Relaxed structures from a DFT study of the etch step (*N)2(*NH)ZrF + H2O(g) → (*N)2ZrF(OH)···*NH2 (H2O adding across the Zr-N back bond (to *NH); Zr in place of the reacting Si atom; the site also has a dative bond to *NH) on β-Si3N4(0001) with 6.0 NH2 and 6.0 NH per nm²

They can include metastable forms, forms that only their symmetry keeps from distorting, and reference structures, such as a clean host or a free molecule. Many lattices were held, and may come from another functional. Learned potentials proposed many of the starting structures, and made any amorphous part.

A slab (1 F, 43 H, 68 N, 44 Si and 1 Zr atoms), relaxed in r2SCAN+rVV10 with the first 60 atoms held:
157
Lattice="13.1581 0 0 -6.5791 11.3953 0 0 0 25" pbc="T T F"
H 10.907 0.976 6
H 6.859 1.361 6
H 1.971 1.461 6
H 4.328 4.775 6
H 0.28 5.159 6
H 8.55 5.26 6
H -2.251 8.573 6
H 6.859 8.958 6
H 1.971 9.058 6
H 4.546 1.866 6.36
H -0.657 2.727 6.36
H 9.269 3.005 6.359
H -2.033 5.664 6.36
H 5.922 6.525 6.36
H 2.689 6.803 6.359
H 4.546 9.463 6.36
H -0.657 10.323 6.36
H -3.89 10.602 6.359
N 8.772 0 7.197
Si 10.487 0.212 7.197
Si 7.731 1.379 7.197
Si 1.52 2.207 7.197
N -0.203 2.392 7.197
N 4.609 2.426 7.197
N 8.752 2.779 7.197
N 2.193 3.798 7.197
Si 3.908 4.011 7.197
Si 1.152 5.177 7.197
Si 8.099 6.006 7.197
N -1.97 6.225 7.197
N 6.376 6.191 7.197
N 2.173 6.577 7.197
N -4.386 7.597 7.197
Si -2.672 7.809 7.197
Si 7.731 8.975 7.197
Si 1.52 9.804 7.197
N -0.203 9.989 7.197
N 4.609 10.023 7.197
N -4.406 10.375 7.197
N 4.386 0 8.649
N 10.985 1.02 8.649
N 1.97 1.372 8.649
N 6.783 1.406 8.649
Si 5.059 1.591 8.649
Si -1.152 2.42 8.649
Si 9.251 3.586 8.649
N -2.193 3.799 8.649
N 4.406 4.818 8.649
N 0.203 5.205 8.649
N 8.549 5.171 8.649
Si -1.52 5.389 8.649
Si 5.427 6.218 8.649
Si 2.672 7.384 8.649
N 4.386 7.597 8.649
N -2.173 8.617 8.649
N 1.97 8.969 8.649
N 6.782 9.003 8.649
Si 5.059 9.188 8.649
Si -1.152 10.017 8.649
Si -3.908 11.183 8.649
N 8.765 0.02 10.139
Si 10.491 0.214 10.107
Si 7.727 1.41 10.112
Si 1.509 2.207 10.098
N -0.219 2.397 10.107
N 4.61 2.413 10.099
N 8.754 2.808 10.106
N 2.197 3.803 10.146
Si 3.914 4.004 10.11
Si 1.159 5.189 10.114
Si 8.084 5.996 10.103
N -1.952 6.211 10.098
N 6.36 6.192 10.094
N 2.182 6.596 10.099
N 8.771 7.578 10.132
Si -2.668 7.791 10.097
Si 7.737 8.96 10.094
Si 1.518 9.817 10.095
N -0.205 9.981 10.085
N 4.612 10.019 10.092
N -4.357 10.312 10.057
N 2.011 1.288 11.42
Si 5.037 1.563 11.548
N -2.171 8.602 11.547
Si -1.139 9.98 11.539
Si -3.873 11.147 11.474
N 10.983 1.014 11.565
N 6.769 1.453 11.577
Si -1.139 2.408 11.594
Si 9.259 3.619 11.566
N 4.433 4.796 11.575
N 0.23 5.22 11.58
N 8.539 5.192 11.567
Si -1.491 5.391 11.566
Si 5.42 6.22 11.557
Si 2.67 7.42 11.553
N 4.392 7.611 11.641
N 1.963 8.995 11.551
N 6.805 9.058 11.558
Si 5.078 9.203 11.555
N -2.166 11.354 11.613
N -2.181 3.805 11.662
N 4.353 2.357 12.938
N -2.024 6.271 12.935
N 6.442 6.279 12.923
N 2.163 6.582 12.949
N -0.15 10 12.931
N 4.556 10.065 12.936
Si 10.466 0.241 13.027
Si 7.724 1.388 13.022
N -0.175 2.36 13.013
N 8.749 2.751 12.953
Si 8.134 6.073 13.009
Si -2.671 7.847 13.02
Si 7.725 9.044 13.03
Si 1.545 9.813 13.019
N -4.431 10.467 12.969
Si 3.92 4.051 13.059
Si 1.155 5.195 13.06
N 8.753 0.015 13.18
N -4.38 7.676 13.171
N 2.246 3.911 13.319
Zr 1.801 1.895 13.365
H 9.516 2.673 13.624
H -2.428 5.642 13.63
H 2.917 6.556 13.633
H 6.098 6.962 13.6
H 4.169 9.428 13.632
H -3.669 10.379 13.648
H -0.564 10.594 13.643
H -0.509 3.084 13.658
H 4.781 1.954 13.772
N 6.711 1.418 14.44
N 4.569 4.813 14.447
N 0.124 5.142 14.443
N 8.693 5.249 14.42
N -2.229 8.752 14.423
N 2.1 9.005 14.44
N 6.729 8.958 14.436
N 10.855 1.128 14.454
H 8.439 4.276 14.528
H 5.532 5.111 14.495
H 11.822 1.362 14.629
H -0.558 5.875 14.571
H 1.781 8.061 14.605
H -1.246 8.872 14.622
H 6.08 9.723 14.572
H 6.461 2.339 14.786
H 7.06 0.869 15.215
F 2.193 1.212 15.176
H 10.383 0.815 15.292
H 4.159 4.578 15.339
H 0.593 4.905 15.307
H 8.614 5.761 15.288
H -2.744 8.505 15.258
H 7.254 8.79 15.286
H 2.095 9.561 15.284

A slab (1 F, 45 H, 68 N, 1 O, 44 Si and 1 Zr atoms), relaxed in r2SCAN+rVV10 with the first 60 atoms held:
160
Lattice="13.1581 0 0 -6.5791 11.3953 0 0 0 25" pbc="T T F"
H 10.907 0.976 6
H 6.859 1.361 6
H 1.971 1.461 6
H 4.328 4.775 6
H 0.28 5.159 6
H 8.55 5.26 6
H -2.251 8.573 6
H 6.859 8.958 6
H 1.971 9.058 6
H 4.546 1.866 6.36
H -0.657 2.727 6.36
H 9.269 3.005 6.359
H -2.033 5.664 6.36
H 5.922 6.525 6.36
H 2.689 6.803 6.359
H 4.546 9.463 6.36
H -0.657 10.323 6.36
H -3.89 10.602 6.359
N 8.772 0 7.197
Si 10.487 0.212 7.197
Si 7.731 1.379 7.197
Si 1.52 2.207 7.197
N -0.203 2.392 7.197
N 4.609 2.426 7.197
N 8.752 2.779 7.197
N 2.193 3.798 7.197
Si 3.908 4.011 7.197
Si 1.152 5.177 7.197
Si 8.099 6.006 7.197
N -1.97 6.225 7.197
N 6.376 6.191 7.197
N 2.173 6.577 7.197
N -4.386 7.597 7.197
Si -2.672 7.809 7.197
Si 7.731 8.975 7.197
Si 1.52 9.804 7.197
N -0.203 9.989 7.197
N 4.609 10.023 7.197
N -4.406 10.375 7.197
N 4.386 0 8.649
N 10.985 1.02 8.649
N 1.97 1.372 8.649
N 6.783 1.406 8.649
Si 5.059 1.591 8.649
Si -1.152 2.42 8.649
Si 9.251 3.586 8.649
N -2.193 3.799 8.649
N 4.406 4.818 8.649
N 0.203 5.205 8.649
N 8.549 5.171 8.649
Si -1.52 5.389 8.649
Si 5.427 6.218 8.649
Si 2.672 7.384 8.649
N 4.386 7.597 8.649
N -2.173 8.617 8.649
N 1.97 8.969 8.649
N 6.782 9.003 8.649
Si 5.059 9.188 8.649
Si -1.152 10.017 8.649
Si -3.908 11.183 8.649
N 8.778 0.005 10.133
Si 10.5 0.207 10.104
Si 7.739 1.392 10.102
Si 1.502 2.203 10.115
N -0.226 2.402 10.105
N 4.624 2.416 10.095
N 8.751 2.802 10.1
N 2.193 3.795 10.141
Si 3.909 3.999 10.109
Si 1.157 5.181 10.111
Si 8.08 6.004 10.099
N -1.953 6.221 10.093
N 6.355 6.191 10.098
N 2.18 6.589 10.094
N 8.767 7.587 10.134
Si -2.669 7.799 10.098
Si 7.736 8.973 10.098
Si 1.516 9.807 10.098
N -0.207 9.98 10.087
N 4.62 10.013 10.097
N -4.358 10.327 10.066
N 1.963 1.293 11.472
Si 5.077 1.583 11.547
Si -1.144 9.994 11.545
Si -3.868 11.171 11.484
N 10.997 1.01 11.563
N 6.798 1.414 11.558
Si -1.159 2.436 11.584
Si 9.238 3.625 11.552
N 10.948 3.823 11.635
N 4.398 4.798 11.571
N 0.222 5.209 11.572
N 8.529 5.201 11.563
Si -1.496 5.397 11.556
Si 5.404 6.201 11.554
Si 2.665 7.395 11.556
N -2.177 8.612 11.55
N 1.958 8.974 11.553
N 6.806 9.065 11.572
Si 5.076 9.191 11.56
N -2.163 11.38 11.622
N 4.389 7.602 11.65
N 4.526 2.434 12.917
N 8.723 2.746 12.932
N 6.432 6.248 12.921
N -2.025 6.275 12.929
N 2.174 6.525 12.939
N -0.156 9.998 12.939
Si 10.463 0.232 13.01
Si 7.718 1.365 13.021
N -0.264 2.465 13.024
Si 1.162 5.134 13.046
Si 8.126 6.066 13.009
Si -2.668 7.85 13.023
Si 7.743 9.041 13.035
Si 1.535 9.8 13.013
N 4.545 10.044 12.952
N -4.409 10.461 12.972
Si 3.882 4.021 13.051
N -4.381 7.665 13.181
N 2.182 11.393 13.177
N 2.207 3.812 13.315
Zr 1.654 1.771 13.457
H -0.497 3.297 13.575
H -2.395 5.641 13.636
H 2.938 6.48 13.615
H 4.029 9.415 13.575
H -3.633 10.364 13.636
H -0.515 10.667 13.619
H 4.379 1.843 13.733
H 9.395 2.84 13.684
H 6 6.785 13.664
H 11.407 1.944 14.347
N 6.742 1.304 14.441
N 4.447 4.885 14.447
N 0.116 5.134 14.431
N 8.661 5.236 14.432
N -2.244 8.754 14.424
N 2.117 8.972 14.415
H 5.874 9.438 14.434
N 10.964 1.04 14.476
H 1.815 8.015 14.542
N 6.835 9.122 14.508
H 8.253 4.329 14.616
H 5.447 4.972 14.571
H -0.507 5.921 14.552
H -1.274 8.956 14.616
H 6.116 2.06 14.675
H 12.604 0.605 14.856
F 2.979 1.374 14.929
O 0.438 0.566 14.981
H -5.924 11.006 15.038
H 10.264 1.062 15.207
H 6.931 8.354 15.156
H 7.172 0.912 15.266
H 4.005 4.554 15.297
H 0.59 4.9 15.293
H 8.689 5.799 15.272
H -2.769 8.556 15.264
H 2.06 9.5 15.277

A slab (1 F, 45 H, 68 N, 1 O, 44 Si and 1 Zr atoms), relaxed in r2SCAN+rVV10 with the first 60 atoms held:
160
Lattice="13.1581 0 0 -6.5791 11.3953 0 0 0 25" pbc="T T F"
H 10.907 0.976 6
H 6.859 1.361 6
H 1.971 1.461 6
H 4.328 4.775 6
H 0.28 5.159 6
H 8.55 5.26 6
H -2.251 8.573 6
H 6.859 8.958 6
H 1.971 9.058 6
H 4.546 1.866 6.36
H -0.657 2.727 6.36
H 9.269 3.005 6.359
H -2.033 5.664 6.36
H 5.922 6.525 6.36
H 2.689 6.803 6.359
H 4.546 9.463 6.36
H -0.657 10.323 6.36
H -3.89 10.602 6.359
N 8.772 0 7.197
Si 10.487 0.212 7.197
Si 7.731 1.379 7.197
Si 1.52 2.207 7.197
N -0.203 2.392 7.197
N 4.609 2.426 7.197
N 8.752 2.779 7.197
N 2.193 3.798 7.197
Si 3.908 4.011 7.197
Si 1.152 5.177 7.197
Si 8.099 6.006 7.197
N -1.97 6.225 7.197
N 6.376 6.191 7.197
N 2.173 6.577 7.197
N -4.386 7.597 7.197
Si -2.672 7.809 7.197
Si 7.731 8.975 7.197
Si 1.52 9.804 7.197
N -0.203 9.989 7.197
N 4.609 10.023 7.197
N -4.406 10.375 7.197
N 4.386 0 8.649
N 10.985 1.02 8.649
N 1.97 1.372 8.649
N 6.783 1.406 8.649
Si 5.059 1.591 8.649
Si -1.152 2.42 8.649
Si 9.251 3.586 8.649
N -2.193 3.799 8.649
N 4.406 4.818 8.649
N 0.203 5.205 8.649
N 8.549 5.171 8.649
Si -1.52 5.389 8.649
Si 5.427 6.218 8.649
Si 2.672 7.384 8.649
N 4.386 7.597 8.649
N -2.173 8.617 8.649
N 1.97 8.969 8.649
N 6.782 9.003 8.649
Si 5.059 9.188 8.649
Si -1.152 10.017 8.649
Si -3.908 11.183 8.649
N 8.763 0.01 10.129
Si 10.485 0.207 10.101
Si 7.73 1.402 10.107
Si 1.513 2.204 10.111
N -0.217 2.398 10.097
N 4.615 2.413 10.099
N 8.751 2.804 10.101
N 2.197 3.805 10.143
Si 3.915 4.002 10.108
Si 1.159 5.187 10.113
Si 8.086 6.002 10.099
N -1.95 6.212 10.1
N 6.363 6.197 10.091
N 2.179 6.597 10.101
N 8.775 7.585 10.132
Si -2.663 7.793 10.1
Si 7.74 8.969 10.096
Si 1.511 9.812 10.096
N -0.211 9.979 10.089
N 4.615 10.017 10.092
N -4.364 10.332 10.07
N 1.993 1.321 11.466
Si 5.051 1.564 11.548
Si -1.145 9.986 11.548
Si -3.89 11.178 11.495
N 10.965 1.013 11.552
N 6.78 1.438 11.568
Si -1.151 2.399 11.564
Si 9.251 3.616 11.558
N -2.189 3.801 11.646
N 4.439 4.799 11.565
N 0.226 5.218 11.588
N 8.537 5.193 11.562
Si -1.499 5.383 11.564
Si 5.423 6.222 11.551
Si 2.672 7.42 11.554
N 4.393 7.611 11.641
N -2.16 8.593 11.556
N 1.96 8.991 11.553
N 6.807 9.05 11.559
Si 5.083 9.202 11.554
N -2.175 11.362 11.624
N 4.43 2.389 12.927
N 8.746 2.751 12.947
N 6.437 6.274 12.924
N -0.149 10.009 12.936
N 4.568 10.067 12.936
Si 10.474 0.24 13.022
Si 7.725 1.383 13.018
N -0.204 2.344 12.974
Si 3.945 4.046 13.047
Si 1.182 5.177 13.04
Si 8.127 6.068 13.004
N -2.034 6.243 12.951
N 2.181 6.573 12.955
Si -2.666 7.838 13.027
Si 7.728 9.036 13.031
Si 1.546 9.82 13.016
N -4.446 10.465 12.979
N 8.762 0.018 13.176
N -4.377 7.665 13.173
N 2.27 3.899 13.288
Zr 1.766 1.907 13.454
H 9.509 2.687 13.622
H -2.537 5.621 13.59
H 2.965 6.512 13.605
H 6.095 6.957 13.601
H 4.17 9.434 13.631
H -0.536 10.644 13.631
H -0.748 2.794 13.703
H -3.692 10.408 13.669
H 4.626 1.88 13.785
N 6.729 1.367 14.442
N 4.538 4.857 14.445
N 8.69 5.235 14.412
H -0.665 5.698 14.385
N -2.221 8.738 14.425
N 6.731 8.936 14.438
N 2.117 9.008 14.431
N 10.858 1.107 14.471
H 8.411 4.269 14.521
H 5.513 5.111 14.513
N 0.213 5.195 14.517
H 1.823 8.051 14.566
H -1.242 8.911 14.6
H 6.07 9.69 14.577
H 6.321 2.247 14.733
H 11.817 1.247 14.755
F 2.77 1.16 15.026
H 7.167 0.925 15.24
H 0.399 3.602 15.243
H 0.732 5.701 15.232
H 10.287 0.835 15.262
H 4.145 4.551 15.324
H 8.613 5.751 15.279
H -2.717 8.495 15.272
H 7.252 8.757 15.288
H 2.072 9.545 15.286
O 0.622 2.642 15.467
H 1.307 2.638 16.145

A slab (1 F, 45 H, 68 N, 1 O, 44 Si and 1 Zr atoms), relaxed in r2SCAN+rVV10 with the first 60 atoms held:
160
Lattice="13.1581 0 0 -6.5791 11.3953 0 0 0 25" pbc="T T F"
H 10.907 0.976 6
H 6.859 1.361 6
H 1.971 1.461 6
H 4.328 4.775 6
H 0.28 5.159 6
H 8.55 5.26 6
H -2.251 8.573 6
H 6.859 8.958 6
H 1.971 9.058 6
H 4.546 1.866 6.36
H -0.657 2.727 6.36
H 9.269 3.005 6.359
H -2.033 5.664 6.36
H 5.922 6.525 6.36
H 2.689 6.803 6.359
H 4.546 9.463 6.36
H -0.657 10.323 6.36
H -3.89 10.602 6.359
N 8.772 0 7.197
Si 10.487 0.212 7.197
Si 7.731 1.379 7.197
Si 1.52 2.207 7.197
N -0.203 2.392 7.197
N 4.609 2.426 7.197
N 8.752 2.779 7.197
N 2.193 3.798 7.197
Si 3.908 4.011 7.197
Si 1.152 5.177 7.197
Si 8.099 6.006 7.197
N -1.97 6.225 7.197
N 6.376 6.191 7.197
N 2.173 6.577 7.197
N -4.386 7.597 7.197
Si -2.672 7.809 7.197
Si 7.731 8.975 7.197
Si 1.52 9.804 7.197
N -0.203 9.989 7.197
N 4.609 10.023 7.197
N -4.406 10.375 7.197
N 4.386 0 8.649
N 10.985 1.02 8.649
N 1.97 1.372 8.649
N 6.783 1.406 8.649
Si 5.059 1.591 8.649
Si -1.152 2.42 8.649
Si 9.251 3.586 8.649
N -2.193 3.799 8.649
N 4.406 4.818 8.649
N 0.203 5.205 8.649
N 8.549 5.171 8.649
Si -1.52 5.389 8.649
Si 5.427 6.218 8.649
Si 2.672 7.384 8.649
N 4.386 7.597 8.649
N -2.173 8.617 8.649
N 1.97 8.969 8.649
N 6.782 9.003 8.649
Si 5.059 9.188 8.649
Si -1.152 10.017 8.649
Si -3.908 11.183 8.649
N 8.771 0.01 10.13
Si 10.494 0.21 10.106
Si 7.737 1.402 10.105
Si 1.504 2.205 10.108
N -0.223 2.396 10.106
N 4.62 2.417 10.095
N 8.753 2.808 10.103
N 2.194 3.798 10.141
Si 3.909 4.001 10.108
Si 1.157 5.184 10.112
Si 8.082 5.999 10.103
N -1.955 6.215 10.097
N 6.357 6.192 10.098
N 2.179 6.591 10.096
N 8.767 7.585 10.138
Si -2.669 7.794 10.098
Si 7.736 8.971 10.097
Si 1.516 9.811 10.096
N -0.207 9.977 10.086
N 4.615 10.014 10.093
N -4.357 10.324 10.063
N 1.984 1.296 11.455
Si 5.069 1.578 11.543
Si -1.14 9.988 11.543
Si -3.859 11.17 11.473
N 10.985 1.008 11.562
N 6.791 1.437 11.563
Si -1.149 2.414 11.588
Si 9.249 3.62 11.566
N -2.193 3.808 11.65
N 4.407 4.798 11.572
N 0.222 5.211 11.573
N 8.533 5.198 11.57
Si -1.496 5.388 11.562
Si 5.406 6.207 11.553
Si 2.661 7.402 11.556
N 4.387 7.605 11.646
N -2.177 8.609 11.551
N 1.957 8.982 11.552
N 6.805 9.077 11.57
Si 5.071 9.196 11.555
N -2.156 11.373 11.611
N 4.454 2.405 12.909
N -2.032 6.27 12.929
N 6.434 6.262 12.919
N 2.163 6.541 12.942
N -0.158 10.001 12.939
N 4.535 10.044 12.947
Si 10.466 0.242 13.026
Si 7.724 1.381 13.019
N -0.206 2.378 13.006
N 8.747 2.748 12.952
Si 8.127 6.07 13.016
Si -2.671 7.846 13.022
Si 7.747 9.06 13.028
Si 1.535 9.812 13.011
N -4.386 10.467 12.968
Si 3.89 4.031 13.051
Si 1.147 5.15 13.053
N 8.757 0.008 13.17
N -4.389 7.678 13.191
N 2.216 3.848 13.308
Zr 1.725 1.818 13.428
H 9.513 2.678 13.626
H -2.406 5.639 13.637
H 2.918 6.506 13.626
H 4.006 9.417 13.562
H -3.596 10.334 13.61
H -0.521 10.671 13.617
H -0.599 3.034 13.686
H 5.994 6.782 13.67
H 4.497 1.864 13.768
H 5.833 9.47 14.331
N 6.723 1.329 14.433
N 0.116 5.14 14.441
N 8.669 5.245 14.428
N -2.238 8.753 14.425
N 2.117 8.989 14.419
N 10.848 1.12 14.46
H 8.416 4.273 14.54
N 4.493 4.853 14.45
H 5.495 4.945 14.55
N 6.809 9.224 14.484
H -0.523 5.912 14.569
H 1.802 8.038 14.564
H -1.259 8.937 14.595
H 11.819 1.272 14.696
H 6.207 2.159 14.691
H -6.043 10.968 14.981
F 2.957 1.538 15.072
O 0.679 0.54 15.179
H 7.19 0.955 15.25
H 6.906 8.497 15.18
H 10.334 0.792 15.269
H 4.071 4.506 15.304
H 0.595 4.909 15.302
H 8.649 5.753 15.3
H -2.719 8.479 15.272
H 2.08 9.529 15.273
H 1.505 0.582 15.694

A slab (1 F, 45 H, 68 N, 1 O, 44 Si and 1 Zr atoms), relaxed in r2SCAN+rVV10 with the first 60 atoms held:
160
Lattice="13.1581 0 0 -6.5791 11.3953 0 0 0 25" pbc="T T F"
H 10.907 0.976 6
H 6.859 1.361 6
H 1.971 1.461 6
H 4.328 4.775 6
H 0.28 5.159 6
H 8.55 5.26 6
H -2.251 8.573 6
H 6.859 8.958 6
H 1.971 9.058 6
H 4.546 1.866 6.36
H -0.657 2.727 6.36
H 9.268 3.005 6.359
H -2.033 5.664 6.36
H 5.922 6.525 6.36
H 2.69 6.803 6.359
H 4.546 9.463 6.36
H -0.657 10.323 6.36
H -3.89 10.602 6.359
N 8.772 0 7.197
Si 10.487 0.212 7.197
Si 7.731 1.378 7.197
Si 1.52 2.207 7.197
N -0.203 2.392 7.197
N 4.609 2.426 7.197
N 8.752 2.779 7.197
N 2.193 3.798 7.197
Si 3.908 4.011 7.197
Si 1.152 5.177 7.197
Si 8.099 6.006 7.197
N -1.97 6.225 7.197
N 6.376 6.19 7.197
N 2.173 6.577 7.197
N -4.386 7.597 7.197
Si -2.672 7.809 7.197
Si 7.731 8.975 7.197
Si 1.52 9.804 7.197
N -0.203 9.989 7.197
N 4.609 10.023 7.197
N -4.406 10.375 7.197
N 4.386 0 8.649
N 10.985 1.02 8.649
N 1.97 1.372 8.649
N 6.782 1.406 8.649
Si 5.059 1.591 8.649
Si -1.152 2.42 8.649
Si 9.251 3.586 8.649
N -2.193 3.798 8.649
N 4.406 4.818 8.649
N 0.203 5.205 8.649
N 8.549 5.171 8.649
Si -1.52 5.39 8.649
Si 5.427 6.218 8.649
Si 2.672 7.384 8.649
N 4.386 7.597 8.649
N -2.173 8.617 8.649
N 1.97 8.969 8.649
N 6.782 9.003 8.649
Si 5.059 9.188 8.649
Si -1.152 10.017 8.649
Si -3.908 11.183 8.649
N 8.774 0.013 10.139
Si 10.498 0.206 10.112
Si 7.731 1.4 10.107
Si 1.513 2.19 10.129
N -0.222 2.408 10.104
N 4.614 2.415 10.093
N 8.751 2.803 10.1
N 2.194 3.791 10.148
Si 3.909 4.001 10.108
Si 1.16 5.179 10.113
Si 8.077 6.002 10.1
N -1.946 6.222 10.093
N 6.355 6.188 10.096
N 2.177 6.591 10.098
N 8.771 7.582 10.129
Si -2.668 7.798 10.098
Si 7.74 8.968 10.095
Si 1.516 9.812 10.099
N -0.206 9.983 10.086
N 4.62 10.016 10.094
N -4.356 10.322 10.062
N 1.947 1.283 11.489
Si 5.054 1.572 11.541
Si -1.192 2.433 11.534
N -2.17 8.603 11.55
Si -1.145 9.989 11.542
Si -3.882 11.165 11.486
N 10.998 1.002 11.586
N 6.783 1.446 11.567
Si 9.234 3.628 11.553
N 10.947 3.826 11.618
N 4.405 4.799 11.572
N 0.228 5.196 11.583
N 8.519 5.196 11.565
Si -1.494 5.402 11.556
Si 5.41 6.207 11.558
Si 2.671 7.412 11.552
N 4.392 7.604 11.634
N 1.958 8.984 11.554
N 6.814 9.057 11.562
Si 5.088 9.189 11.552
N -2.169 11.369 11.609
N 4.414 2.397 12.902
N 8.753 2.744 12.939
N -2.034 6.264 12.928
N 6.426 6.269 12.929
N 2.181 6.556 12.945
N -0.156 10.003 12.933
N 4.569 10.045 12.93
Si 10.46 0.197 13.047
Si 7.722 1.38 13.02
N -0.271 2.478 13.022
Si 8.118 6.07 13.01
Si -2.674 7.843 13.02
Si 7.733 9.044 13.038
Si 1.537 9.806 13.021
N -4.395 10.447 12.981
Si 3.883 4.038 13.051
Si 1.176 5.177 13.059
N 8.75 0.01 13.166
N -4.384 7.665 13.174
N 2.205 3.841 13.333
H -0.348 3.415 13.444
Zr 1.869 1.769 13.544
H 9.486 2.767 13.643
H -2.442 5.632 13.617
H 2.934 6.534 13.631
H 6.073 6.944 13.608
H -3.61 10.326 13.629
H -0.54 10.642 13.627
H -0.838 1.949 13.691
H 4.231 9.408 13.65
H 4.577 1.885 13.765
N 6.738 1.363 14.439
N 4.485 4.853 14.439
N 0.109 5.13 14.414
N 8.675 5.234 14.421
N -2.23 8.738 14.424
N 2.097 8.999 14.436
N 6.739 8.963 14.446
N 10.929 0.96 14.515
H 5.461 5.1 14.505
H -0.575 5.86 14.544
H 8.333 4.293 14.56
H 1.782 8.057 14.618
H -1.252 8.915 14.602
H 6.172 9.782 14.631
H 6.251 2.198 14.736
H 11.852 0.814 14.937
O 0.578 1.025 14.987
F 3.191 1.213 14.964
H 7.111 0.872 15.239
H 10.216 1.117 15.21
H 4.087 4.559 15.321
H 0.516 4.811 15.282
H 8.62 5.771 15.277
H -2.728 8.497 15.269
H 7.266 8.72 15.277
H 2.142 9.557 15.277
H 1.119 0.588 15.655
